Relaxed surfaces of CuTeAl4As3Se (Imm2)

Miller indices refer to the conventional cell with roughly a = 4.0 Å, b = 4.0 Å, c = 28.7 Å. A slab's termination, or an adsorbate's site, needn't be the most stable one. Unless it was free, the lattice is the bulk crystal's, which may come from another functional.

A (100) slab (24 Al, 18 As, 6 Cu, 6 Se and 6 Te atoms), relaxed in r2SCAN with the first 20 atoms held:
60
Lattice="4.0253 0 0 0 28.7621 0 0 0 24.3961" pbc="T T F"
Te 2.013 1.555 11.184
Al 0 6.025 11.184
As 2.013 7.443 11.184
Al 0 11.652 11.184
Se 2.013 13.045 11.184
Al 0 17.582 11.184
As 2.013 18.999 11.184
Al 0 23.228 11.184
As 2.013 24.647 11.184
Cu 0 28.746 11.184
Al 2.013 3.201 13.212
As 0 4.618 13.212
Al 2.013 8.847 13.212
As 0 10.266 13.212
Cu 2.013 14.365 13.212
Te 0 15.936 13.212
Al 2.013 20.406 13.212
As 0 21.824 13.212
Al 2.013 26.033 13.212
Se 0 27.426 13.212
Se 2.013 13.079 6.786
Te 2.013 1.736 6.887
As 2.013 24.78 6.945
As 2.013 7.593 6.967
As 2.013 19.134 6.964
Al 0 17.994 7.638
Al 0 23.631 7.621
Al 0 6.435 7.662
Cu 0 0.532 7.781
Al 0 12.333 7.892
Al 2.013 3.14 9.042
Cu 2.013 14.113 8.985
Al 2.013 8.825 9.084
Te 0 15.851 9.118
Al 2.013 20.364 9.103
Al 2.013 25.981 9.082
As 0 4.566 9.197
As 0 10.285 9.174
As 0 21.783 9.185
Se 0 27.392 9.196
As 2.013 7.401 15.211
Se 2.013 13.011 15.2
As 2.013 18.947 15.199
As 2.013 24.666 15.222
Te 2.013 1.47 15.278
Al 0 5.983 15.293
Al 0 11.6 15.314
Al 0 23.206 15.312
Al 0 17.521 15.354
Cu 0 28.494 15.411
Al 2.013 26.714 16.504
Cu 2.013 14.913 16.615
Al 2.013 20.816 16.734
Al 2.013 3.613 16.759
Al 2.013 9.25 16.775
As 0 4.753 17.432
As 0 21.974 17.429
As 0 10.399 17.451
Te 0 16.117 17.509
Se 0 27.46 17.61

A (001) slab (4 Al, 3 As, 1 Cu, 1 Se and 1 Te atoms), relaxed in r2SCAN with the first 4 atoms held:
10
Lattice="4.0253 0 0 0 4.0544 0 0 0 27.0694" pbc="T T F"
Al 0 0 11.6
As 2.013 0 13.018
Al 2.013 2.027 14.422
As 0 2.027 15.841
Te 2.013 0 7.146
Al 2.013 2.027 8.764
As 0 2.027 10.232
Al 0 0 17.202
Se 2.013 0 18.683
Cu 2.013 2.027 19.583

A (1 1 10) slab (24 Al, 18 As, 6 Cu, 6 Se and 6 Te atoms), relaxed in r2SCAN with the first 20 atoms held:
60
Lattice="5.7133 0 0 0.1031 20.2685 0 0 0 24.6345" pbc="T T F"
Cu 5.775 16.231 11.184
Al 5.734 8.29 11.349
As 4.316 10.303 11.335
Al 5.754 12.293 11.299
Se 4.336 14.288 11.267
Te 4.357 18.353 11.278
Al 5.693 0.258 11.424
As 4.275 2.27 11.409
Al 5.713 4.275 11.387
As 4.295 6.288 11.373
Cu 2.898 14.218 13.21
Al 2.877 10.28 13.325
Se 1.459 12.275 13.294
Te 1.48 16.34 13.304
As 1.397 0.257 13.436
Al 2.836 2.262 13.414
As 1.418 4.275 13.4
Al 2.857 6.277 13.376
As 1.439 8.29 13.362
Al 2.918 18.514 13.451
Te 4.122 2.255 7.024
Se 4.451 18.221 6.985
As 4.172 10.323 7.126
As 4.239 14.336 7.132
As 4.138 6.345 7.16
Cu 5.134 0.024 7.723
Al 5.355 4.394 7.81
Al 5.332 8.341 7.821
Al 5.354 12.322 7.802
Al 5.396 16.315 7.918
Cu 3.169 18.272 8.986
Te 1.434 0.066 9.228
Al 2.962 14.295 9.207
Al 2.907 6.289 9.302
Al 2.938 10.304 9.26
As 1.51 12.308 9.335
Se 1.628 16.342 9.309
Al 2.867 2.239 9.352
As 1.462 4.274 9.395
As 1.487 8.301 9.356
Al 5.672 8.353 15.338
Se 4.333 10.362 15.293
Te 4.418 14.222 15.324
As 4.294 2.26 15.408
As 4.295 6.3 15.374
As 4.378 18.499 15.439
Al 0.007 0.238 15.512
Al 5.719 4.272 15.464
Cu 0.391 12.197 15.536
Al 5.779 16.467 15.55
Cu 2.433 10.321 16.703
Al 2.379 6.217 16.835
Al 2.419 2.234 16.944
Al 2.416 14.403 16.962
Al 2.504 18.476 16.971
Se 1.306 8.274 17.335
As 1.252 0.241 17.636
As 1.242 4.254 17.601
As 1.339 16.475 17.643
Te 1.415 12.261 17.889

A (101) slab (12 Al, 9 As, 3 Cu, 3 Se and 3 Te atoms), relaxed in r2SCAN with the first 10 atoms held:
30
Lattice="4.0253 0 0 -2.0126 14.5232 0 0 0 25.6709" pbc="T T F"
Al 2.013 2.321 11.145
As 0 3.724 11.343
Al 2.013 7.911 11.933
As 0 9.316 12.131
Cu 2.013 13.375 12.703
Te 2.013 0.408 12.922
Al 0 4.834 13.546
As 2.013 6.239 13.744
Al 0 10.406 14.332
Se 2.013 11.785 14.526
As 0 4.56 7.154
Al 2.013 3.347 7.638
As 0 10.026 7.915
Al 2.013 8.794 8.434
Te 2.013 1.013 8.789
Cu 2.013 14.208 9.355
Al 0 5.385 9.49
As 2.013 6.77 9.751
Al 0 10.872 10.214
Se 2.013 12.251 10.561
Al 2.013 1.595 15.291
As 0 3.057 15.328
Al 2.013 7.414 16.02
As 0 8.864 16.182
Cu 2.013 12.68 16.86
Al 0 4.755 17.063
Te 0 14.319 17.176
Al 0 10.879 17.623
As 2.013 5.821 17.888
Se 2.013 11.228 18.88
